Relaxed structures: K2HfH6

Biaxial strain was applied to K2HfH6 in the (0001) plane. Positive strain is tensile. Indices refer to the conventional cell of the ordered crystal (P-62m). The atoms and the rest of the lattice relaxed, so that the only stress is the imposed one.

K2HfH6 (P-62m), relaxed in BLYP (VASP):
{"group": "P-62m", "cell": {"a": 6.431, "c": 3.323}, "sites": [["H", "3f", 0, 0.1953, 0], ["H", "3g", 0, 0.6941, 0.5], ["Hf", "1b", 0, 0, 0.5], ["K", "2c", "1/3", "2/3", 0]]}

K2HfH6 (P-62m), relaxed in rSCAN (GPAW):
{"group": "P-62m", "cell": {"a": 6.282, "c": 3.248}, "sites": [["H", "3f", 0, 0.1983, 0], ["H", "3g", 0, 0.69, 0.5], ["Hf", "1b", 0, 0, 0.5], ["K", "2c", "1/3", "2/3", 0]]}

K2HfH6 (P-62m), relaxed in TM (VASP):
{"group": "P-62m", "cell": {"a": 6.241, "c": 3.229}, "sites": [["H", "3f", 0, 0.2005, 0], ["H", "3g", 0, 0.6864, 0.5], ["Hf", "1b", 0, 0, 0.5], ["K", "2c", "1/3", "2/3", 0]]}

K2HfH6 (P-62m), +0.5% biaxial strain in the (0001) plane, relaxed in r2SCAN (our DFT code):
{"group": "P-62m", "cell": {"a": 6.349, "c": 3.254}, "sites": [["H", "3f", 0, 0.1968, 0], ["H", "3g", 0, 0.6926, 0.5], ["Hf", "1b", 0, 0, 0.5], ["K", "2c", "1/3", "2/3", 0]]}

K2HfH6 (P-62m), +0.5% biaxial strain in the (0001) plane, relaxed in PBEsol (our DFT code):
{"group": "P-62m", "cell": {"a": 6.298, "c": 3.236}, "sites": [["H", "3f", 0, 0.1971, 0], ["H", "3g", 0, 0.6908, 0.5], ["Hf", "1b", 0, 0, 0.5], ["K", "2c", "1/3", "2/3", 0]]}

K2HfH6 (P-62m), +0.5% biaxial strain in the (0001) plane, relaxed in rSCAN (GPAW):
{"group": "P-62m", "cell": {"a": 6.313, "c": 3.244}, "sites": [["H", "3f", 0, 0.1978, 0], ["H", "3g", 0, 0.6911, 0.5], ["Hf", "1b", 0, 0, 0.5], ["K", "2c", "1/3", "2/3", 0]]}

K2HfH6 (P-62m), +0.5% biaxial strain in the (0001) plane, relaxed in TM (VASP):
{"group": "P-62m", "cell": {"a": 6.272, "c": 3.227}, "sites": [["H", "3f", 0, 0.1996, 0], ["H", "3g", 0, 0.6874, 0.5], ["Hf", "1b", 0, 0, 0.5], ["K", "2c", "1/3", "2/3", 0]]}

K2HfH6 (P-62m), +1% biaxial strain in the (0001) plane, relaxed in r2SCAN (our DFT code):
{"group": "P-62m", "cell": {"a": 6.381, "c": 3.251}, "sites": [["H", "3f", 0, 0.1963, 0], ["H", "3g", 0, 0.6937, 0.5], ["Hf", "1b", 0, 0, 0.5], ["K", "2c", "1/3", "2/3", 0]]}

K2HfH6 (P-62m), +1% biaxial strain in the (0001) plane, relaxed in PBEsol (our DFT code):
{"group": "P-62m", "cell": {"a": 6.33, "c": 3.233}, "sites": [["H", "3f", 0, 0.1966, 0], ["H", "3g", 0, 0.6918, 0.5], ["Hf", "1b", 0, 0, 0.5], ["K", "2c", "1/3", "2/3", 0]]}

K2HfH6 (P-62m), +1% biaxial strain in the (0001) plane, relaxed in rSCAN (GPAW):
{"group": "P-62m", "cell": {"a": 6.345, "c": 3.241}, "sites": [["H", "3f", 0, 0.1974, 0], ["H", "3g", 0, 0.6922, 0.5], ["Hf", "1b", 0, 0, 0.5], ["K", "2c", "1/3", "2/3", 0]]}

K2HfH6 (P-62m), +1% biaxial strain in the (0001) plane, relaxed in TM (VASP):
{"group": "P-62m", "cell": {"a": 6.303, "c": 3.224}, "sites": [["H", "3f", 0, 0.1992, 0], ["H", "3g", 0, 0.689, 0.5], ["Hf", "1b", 0, 0, 0.5], ["K", "2c", "1/3", "2/3", 0]]}

K2HfH6 (P-62m), +1.5% biaxial strain in the (0001) plane, relaxed in r2SCAN (our DFT code):
{"group": "P-62m", "cell": {"a": 6.412, "c": 3.249}, "sites": [["H", "3f", 0, 0.1958, 0], ["H", "3g", 0, 0.6947, 0.5], ["Hf", "1b", 0, 0, 0.5], ["K", "2c", "1/3", "2/3", 0]]}

K2HfH6 (P-62m), +1.5% biaxial strain in the (0001) plane, relaxed in PBEsol (our DFT code):
{"group": "P-62m", "cell": {"a": 6.361, "c": 3.23}, "sites": [["H", "3f", 0, 0.1961, 0], ["H", "3g", 0, 0.6929, 0.5], ["Hf", "1b", 0, 0, 0.5], ["K", "2c", "1/3", "2/3", 0]]}

K2HfH6 (P-62m), +1.5% biaxial strain in the (0001) plane, relaxed in BLYP (VASP):
{"group": "P-62m", "cell": {"a": 6.528, "c": 3.315}, "sites": [["H", "3f", 0, 0.1936, 0], ["H", "3g", 0, 0.6972, 0.5], ["Hf", "1b", 0, 0, 0.5], ["K", "2c", "1/3", "2/3", 0]]}

K2HfH6 (P-62m), +1.5% biaxial strain in the (0001) plane, relaxed in rSCAN (GPAW):
{"group": "P-62m", "cell": {"a": 6.376, "c": 3.239}, "sites": [["H", "3f", 0, 0.1969, 0], ["H", "3g", 0, 0.6932, 0.5], ["Hf", "1b", 0, 0, 0.5], ["K", "2c", "1/3", "2/3", 0]]}

K2HfH6 (P-62m), +1.5% biaxial strain in the (0001) plane, relaxed in TM (VASP):
{"group": "P-62m", "cell": {"a": 6.335, "c": 3.22}, "sites": [["H", "3f", 0, 0.1987, 0], ["H", "3g", 0, 0.6903, 0.5], ["Hf", "1b", 0, 0, 0.5], ["K", "2c", "1/3", "2/3", 0]]}

K2HfH6 (P-62m), +1.5% biaxial strain in the (0001) plane, other dimensions held, relaxed in r2SCAN (our DFT code):
{"group": "P-62m", "cell": {"a": 6.412, "c": 3.257}, "sites": [["H", "3f", 0, 0.1956, 0], ["H", "3g", 0, 0.6947, 0.5], ["Hf", "1b", 0, 0, 0.5], ["K", "2c", "1/3", "2/3", 0]]}

K2HfH6 (P-62m), +1.5% biaxial strain in the (0001) plane, other dimensions held, relaxed in PBEsol (our DFT code):
{"group": "P-62m", "cell": {"a": 6.361, "c": 3.239}, "sites": [["H", "3f", 0, 0.1959, 0], ["H", "3g", 0, 0.6929, 0.5], ["Hf", "1b", 0, 0, 0.5], ["K", "2c", "1/3", "2/3", 0]]}

K2HfH6 (P-62m), +1.5% biaxial strain in the (0001) plane, other dimensions held, relaxed in rSCAN (GPAW):
{"group": "P-62m", "cell": {"a": 6.376, "c": 3.248}, "sites": [["H", "3f", 0, 0.1966, 0], ["H", "3g", 0, 0.6932, 0.5], ["Hf", "1b", 0, 0, 0.5], ["K", "2c", "1/3", "2/3", 0]]}

K2HfH6 (P-62m), +1.5% biaxial strain in the (0001) plane, other dimensions held, relaxed in TM (VASP):
{"group": "P-62m", "cell": {"a": 6.335, "c": 3.229}, "sites": [["H", "3f", 0, 0.1983, 0], ["H", "3g", 0, 0.6903, 0.5], ["Hf", "1b", 0, 0, 0.5], ["K", "2c", "1/3", "2/3", 0]]}
